Relaxed point defects in YTe2Ag (P3m1)

Each is one defect in a periodic cell, named by the atoms that it adds and removes. Nearby atoms may have rearranged, and its site needn't be the most stable one. Unless it was free, the lattice is the bulk crystal's, which may come from another functional.

One Te vacancy (Ag12Te23Y12, charge +2), relaxed in r2SCAN+rVV10:
47
Lattice="8.9172 0 -7.2771 -4.4586 7.7225 -7.2771 4.4586 7.7225 7.2771" pbc="T T T"
Ag 6.683 4.554 -10.875
Ag 2.254 6.413 -10.107
Te 4.55 5.253 -9.002
Te 2.364 8.989 -9.002
Y -0.028 7.748 -7.278
Y 6.74 3.81 -7.198
Y 2.165 11.558 -7.211
Y 4.228 7.574 -6.998
Y 6.687 11.844 -7.017
Te 8.991 2.537 -5.582
Te 4.454 2.552 -5.63
Te -2.242 6.502 -5.573
Te 6.711 6.48 -5.639
Te -0.064 10.267 -5.586
Te 4.49 10.266 -5.635
Te 8.886 10.277 -5.642
Te 6.681 14.357 -5.561
Te 2.051 6.314 -5.541
Ag 7.33 3.463 -3.567
Ag 1.583 11.247 -3.592
Ag 4.583 2.53 -2.885
Ag -0.026 2.696 -2.888
Ag 6.774 6.361 -2.892
Ag 4.335 10.291 -2.886
Ag 8.936 10.415 -2.892
Ag 2.137 14.081 -2.898
Ag 11.118 6.431 -2.825
Ag 2.222 6.455 -2.802
Te 2.232 1.282 -1.864
Te 6.68 9.016 -1.882
Te 4.472 5.14 -1.822
Te 11.144 9.023 -1.818
Te 4.452 12.88 -1.804
Te 8.967 5.015 -1.74
Te -0.076 5.269 -1.742
Te 2.087 9.04 -1.746
Te -0.072 12.759 -1.737
Y 0.031 0.006 -0.025
Y 2.214 3.835 -0.036
Y 4.479 7.745 -0.05
Y 8.884 7.725 -0.047
Y 6.702 11.548 -0.035
Y 2.253 11.654 0.067
Y 0.246 7.597 0.252
Te 6.69 6.443 1.635
Te 4.472 10.282 1.644
Te 2.414 6.333 1.717

One Te vacancy (Ag12Te23Y12), relaxed in r2SCAN+rVV10:
47
Lattice="8.9172 0 -7.2771 -4.4586 7.7225 -7.2771 4.4586 7.7225 7.2771" pbc="T T T"
Ag 2.291 6.424 -10.141
Ag 5.263 9.824 -9.896
Ag 6.658 7.405 -9.786
Te 2.393 9.069 -9.153
Te 4.644 5.249 -9.147
Y 4.372 7.672 -7.252
Y -0.013 7.769 -7.297
Y 6.68 11.66 -7.271
Y 6.759 3.812 -7.189
Y 2.165 11.549 -7.219
Te 4.444 2.516 -5.72
Te 6.696 6.487 -5.682
Te 4.494 10.267 -5.682
Te 8.877 10.267 -5.7
Te 6.684 14.184 -5.661
Te 8.978 2.506 -5.556
Te 2.191 6.407 -5.637
Te -2.209 6.484 -5.558
Te -0.061 10.288 -5.558
Ag 4.538 2.518 -2.96
Ag 0.032 2.654 -2.981
Ag 8.914 10.386 -2.951
Ag 2.142 14.096 -2.98
Ag 6.75 6.436 -2.93
Ag 4.373 10.276 -2.928
Ag 11.13 6.406 -2.849
Ag 2.201 6.47 -2.841
Ag -0.854 9.812 -2.586
Te 2.241 1.26 -1.904
Te 8.911 4.955 -1.884
Te 4.46 5.128 -1.866
Te -0.133 5.229 -1.856
Te 6.68 9.039 -1.884
Te 11.17 9.029 -1.856
Te 2.046 9.111 -1.884
Te -0.024 12.686 -1.888
Te 4.459 12.902 -1.857
Y 2.195 3.828 -0.056
Y 4.41 7.742 -0.12
Y 8.922 7.662 -0.129
Y 6.75 11.618 -0.105
Y 0.044 15.409 -0.05
Y 0.088 7.672 0.015
Y 2.243 11.659 0.047
Te 6.662 6.477 1.543
Te 4.515 10.302 1.545
Te 2.274 6.411 1.627
